Relaxed structures from a DFT study of one Pt atom on free-standing monolayer 1H-MoS2 with two neighbouring empty S columns

They can include metastable forms and reference structures, such as a clean host or a free molecule. Learned potentials proposed many of the starting structures, and made any amorphous part.

A slab (Mo27PtS50), relaxed in r2SCAN+rVV10:
78
Lattice="14.2758 8.2421 0 -14.2758 8.2421 0 0 0 17" pbc="T T F"
S 3.931 4.082 6.747
S 5.56 6.866 6.746
S -8.78 9.608 6.75
S -7.124 12.369 6.746
S 2.147 1.267 6.768
S -2.339 4.015 6.763
S 0.73 3.98 6.766
S -5.55 4.12 6.756
S -3.964 6.848 6.756
S -0.799 6.833 6.761
S 2.363 6.828 6.753
S -10.446 6.883 6.781
S -7.173 6.872 6.758
S 8.796 6.896 6.754
S -5.55 9.624 6.753
S -2.368 9.629 6.757
S 0.793 9.616 6.759
S 3.957 9.622 6.756
S 7.166 9.624 6.751
S 10.446 9.631 6.753
S -3.895 12.416 6.767
S -0.735 12.446 6.764
S 2.325 12.435 6.775
S 5.519 12.378 6.769
S -2.124 15.255 6.77
Mo -2.224 2.203 8.317
Mo 0.593 2.18 8.332
Mo 3.884 2.254 8.298
Mo -7.151 5.038 8.311
Mo -3.955 5.003 8.309
Mo -0.799 4.974 8.316
Mo 2.35 4.976 8.304
Mo 5.543 5.022 8.292
Mo 8.76 5.06 8.297
Mo -8.778 7.789 8.311
Mo -5.561 7.781 8.304
Mo -2.379 7.778 8.308
Mo 0.787 7.765 8.308
Mo 3.959 7.77 8.3
Mo 7.17 7.788 8.296
Mo 10.414 7.826 8.307
Mo -7.159 10.531 8.296
Mo 2.367 10.546 8.314
Mo 5.556 10.531 8.308
Mo 8.769 10.534 8.304
Mo -3.949 10.557 8.305
Mo -0.78 10.553 8.312
Mo 3.917 13.302 8.334
Mo -2.282 13.353 8.329
Mo 0.777 13.362 8.35
Mo -12.036 7.745 8.353
Mo 13.528 7.987 8.365
S 3.944 4.083 9.842
S 7.147 4.128 9.841
S 5.563 6.859 9.843
S 8.784 6.894 9.843
S -8.774 9.62 9.847
S -5.557 9.628 9.849
S 2.218 1.308 9.873
S -2.345 4.017 9.866
S 0.74 3.998 9.873
S -5.549 4.115 9.86
S -0.799 6.839 9.858
S 2.37 6.827 9.853
S -10.408 6.896 9.882
S -7.166 6.878 9.857
S -3.967 6.851 9.858
S 12.08 7.025 9.902
S -2.373 9.626 9.86
S 0.79 9.606 9.861
S 3.962 9.609 9.857
S 7.169 9.615 9.854
S 10.429 9.629 9.861
S -3.919 12.409 9.852
S -0.749 12.418 9.885
S 2.324 12.403 9.882
S 5.537 12.365 9.867
Pt 0.631 15.192 10.254

A slab (Mo27PtS50), relaxed in r2SCAN+rVV10:
78
Lattice="14.2758 8.2421 0 -14.2758 8.2421 0 0 0 17" pbc="T T F"
S 3.931 4.076 6.75
S 7.15 4.13 6.745
S -8.775 9.604 6.746
S -5.549 9.624 6.746
S -2.343 4.038 6.775
S 0.739 3.996 6.782
S -5.551 4.12 6.759
S -0.796 6.832 6.77
S 2.365 6.836 6.758
S -10.464 6.884 6.767
S -7.181 6.875 6.753
S -3.964 6.858 6.756
S 5.56 6.865 6.753
S 8.806 6.903 6.766
S 12.15 7.018 6.768
S -12.106 9.466 6.767
S -2.358 9.635 6.75
S 0.793 9.617 6.756
S 3.95 9.627 6.755
S 7.156 9.619 6.756
S 10.412 9.625 6.764
S -3.905 12.411 6.753
S 5.519 12.376 6.761
S -0.712 12.472 6.752
S 2.309 12.45 6.762
Mo -7.157 5.041 8.307
Mo -3.958 5.019 8.314
Mo -0.798 4.982 8.335
Mo 2.357 4.987 8.311
Mo 5.542 5.018 8.295
Mo -12.092 7.665 8.333
Mo -8.791 7.789 8.304
Mo -5.567 7.786 8.3
Mo -2.378 7.788 8.308
Mo 0.788 7.772 8.311
Mo 3.959 7.777 8.304
Mo 7.169 7.785 8.304
Mo 10.424 7.831 8.328
Mo -10.381 10.478 8.298
Mo -7.155 10.531 8.291
Mo 5.547 10.534 8.307
Mo 8.75 10.531 8.311
Mo -3.946 10.557 8.296
Mo -0.768 10.569 8.303
Mo 2.356 10.557 8.309
Mo -5.513 13.298 8.296
Mo -2.29 13.348 8.306
Mo 3.908 13.305 8.316
Mo 0.795 13.456 8.316
Mo -2.315 2.233 8.35
Mo 0.691 2.188 8.354
Mo -0.594 15.966 8.362
S 3.945 4.076 9.846
S 5.56 6.858 9.848
S -8.767 9.616 9.842
S -5.553 9.63 9.843
S -7.126 12.367 9.841
S -3.912 12.403 9.842
S 0.77 4.022 9.883
S -5.561 4.123 9.861
S -2.373 4.053 9.883
S 2.375 6.839 9.857
S -10.443 6.883 9.873
S -7.177 6.881 9.853
S -3.973 6.869 9.857
S -0.799 6.854 9.867
S 8.788 6.885 9.851
S -12.033 9.508 9.874
S -2.364 9.643 9.853
S 0.79 9.621 9.859
S 3.951 9.622 9.857
S 7.15 9.615 9.859
S 10.38 9.626 9.885
S 2.306 12.445 9.866
S 5.524 12.373 9.858
S -0.723 12.459 9.86
S -2.15 15.192 9.9
Pt -0.802 1.19 10.255
